Relaxed surfaces of Ag2CdSnSeS3 (Cm)

Miller indices refer to the conventional cell with roughly a = 8.3 Å, b = 8.2 Å, c = 7.3 Å, beta = 124.4°. A slab's termination, or an adsorbate's site, needn't be the most stable one. Unless it was free, the lattice is the bulk crystal's, which may come from another functional.

A (001) slab (6 Ag, 3 Cd, 9 S, 3 Se and 3 Sn atoms), relaxed in r2SCAN with the first 14 atoms held:
24
Lattice="5.7984 0 0 -0.0781 5.7978 0 0 0 32.5042" pbc="T T F"
S 2.829 2.93 11.543
Se -0.009 5.73 11.683
Ag 1.534 1.56 13.235
Ag 4.181 4.243 13.235
S 2.968 0.065 14.705
S 5.695 2.829 14.705
Cd 1.383 4.356 16.14
Sn 4.346 1.433 16.168
S 5.749 0.048 17.578
Se 2.911 2.848 17.718
Ag 1.303 1.362 19.269
Ag 4.376 4.476 19.269
S 0.012 2.982 20.74
S 2.739 5.746 20.74
Ag 1.464 1.418 8.35
S 5.697 3.141 8.627
S 2.958 5.499 8.63
Cd 4.348 1.44 10.062
Sn 1.427 4.321 10.125
Cd 4.315 1.469 22.214
Sn 1.403 4.34 22.198
S 2.989 3.191 23.648
Se 5.54 5.481 23.797
Ag 1.442 1.482 24.024

A (010) slab (6 Ag, 3 Cd, 9 S, 3 Se and 3 Sn atoms), relaxed in r2SCAN:
24
Lattice="7.2973 0 0 -2.656 6.8269 0 0 0 26.4277" pbc="T T F"
S 4.885 4.396 7.045
Ag 2.717 4.165 7.869
Se 6.072 0.916 8.772
Sn 5.774 3.464 8.998
S 0.792 4.327 9.216
Cd 1.199 6.78 9.631
Ag 2.353 3.392 11.011
S 4.735 4.221 11.092
Ag 4.317 6.766 11.053
S 2.213 0.842 11.294
Sn 3.467 0.035 13.214
S 5.798 0.772 13.214
Cd 5.882 3.351 13.214
Se 1.066 4.329 13.214
S 2.213 0.842 15.134
S 4.735 4.221 15.335
Ag 2.353 3.392 15.416
Ag 4.317 6.766 15.375
Cd 1.199 6.78 16.797
S 0.792 4.327 17.211
Sn 5.774 3.464 17.43
Se 6.072 0.916 17.656
Ag 2.717 4.165 18.559
S 4.885 4.396 19.383

A (001) slab (6 Ag, 3 Cd, 9 S, 3 Se and 3 Sn atoms), relaxed in r2SCAN with the first 12 atoms held:
24
Lattice="5.7984 0 0 -0.0781 5.7978 0 0 0 30.9523" pbc="T T F"
S 2.829 2.93 11.543
Se -0.009 5.73 11.683
Ag 1.534 1.56 13.235
Ag 4.181 4.243 13.235
S 2.968 0.065 14.705
S 5.695 2.829 14.705
Cd 1.383 4.356 16.14
Sn 4.346 1.433 16.168
S 5.749 0.048 17.578
Se 2.911 2.848 17.718
Ag 1.303 1.362 19.269
Ag 4.376 4.476 19.269
Ag 1.012 0.943 7.532
Ag 4.791 4.773 7.532
S 0.05 2.869 8.568
S 2.853 5.709 8.568
Cd 4.334 1.445 10.142
Sn 1.433 4.307 10.11
S 0.006 2.976 20.661
S 2.745 5.751 20.661
Cd 4.294 1.484 22.202
Sn 1.411 4.329 22.174
S 2.785 2.973 23.556
Se -0.027 5.748 23.674

A (111) slab (8 Ag, 4 Cd, 12 S, 4 Se and 4 Sn atoms), relaxed in r2SCAN with the first 12 atoms held:
32
Lattice="5.7984 0 0 2.7997 10.5711 0 0 0 27.0321" pbc="T T F"
S 2.946 0.909 11.28
Ag 7.259 9.48 11.681
Se 5.651 7.373 12.106
Cd 7.179 5.235 12.541
S 5.673 3.179 12.858
Ag 1.309 1.112 13.212
S 2.813 9.592 13.82
Sn 4.217 7.651 14.186
S 2.868 5.669 14.59
Ag 4.382 3.669 14.99
Se 2.774 1.562 15.416
Cd 7.101 9.995 15.851
S 5.733 10.538 7.302
S 5.957 6.575 7.666
Sn 6.752 8.697 8.252
Se 5.53 2.549 8.677
Ag 6.895 4.738 9.01
Cd 1.398 0.598 9.217
S 2.885 8.884 9.638
Ag 4.515 6.822 9.704
S 3 4.902 10.561
Sn 4.307 2.872 10.867
S 5.738 7.84 16.077
Ag 1.707 5.945 16.9
S 5.783 3.85 17.102
Sn 1.264 1.807 17.464
Ag 4.085 7.535 17.787
S 2.966 10.222 17.826
Cd 3.791 4.295 18.636
Ag 4.189 0.736 18.929
Se 2.549 6.389 19.332
S 2.475 2.23 19.522

A (11-2) slab (8 Ag, 4 Cd, 12 S, 4 Se and 4 Sn atoms), relaxed in r2SCAN with the first 12 atoms held:
32
Lattice="5.7984 0 0 -2.7643 10.5998 0 0 0 27.2545" pbc="T T F"
Cd 1.459 2.836 11.297
S 2.97 4.879 11.631
Ag 1.617 6.922 12.274
S 2.909 9.091 12.561
Sn 4.295 0.449 12.984
Se -0.069 2.494 13.453
Ag 4.265 4.716 13.802
S 0.103 6.597 14.288
Cd -1.383 8.669 14.598
S 2.891 0.113 14.932
Ag 1.539 2.156 15.575
S 2.83 4.325 15.862
S 3.257 5.57 7.642
S 3.126 9.775 7.93
Ag 1.52 4.099 8.235
Cd 2.041 7.68 8.469
S -0.244 2.998 9.345
Ag 4.387 0.279 9.368
Sn -1.339 5.151 9.714
Se -0.004 7.28 10.145
Ag -1.77 9.417 10.232
S 2.778 0.661 11.089
Sn 1.432 6.253 16.298
Se 2.783 8.388 16.692
Ag 1.077 10.425 17.301
S -0.138 1.753 17.483
Cd 4.397 4.05 17.921
Ag -0.954 8.122 18.24
S 0.207 5.933 18.333
Sn 1.799 1.567 18.869
S -0.117 10.062 19.473
Se 2.817 3.494 19.965
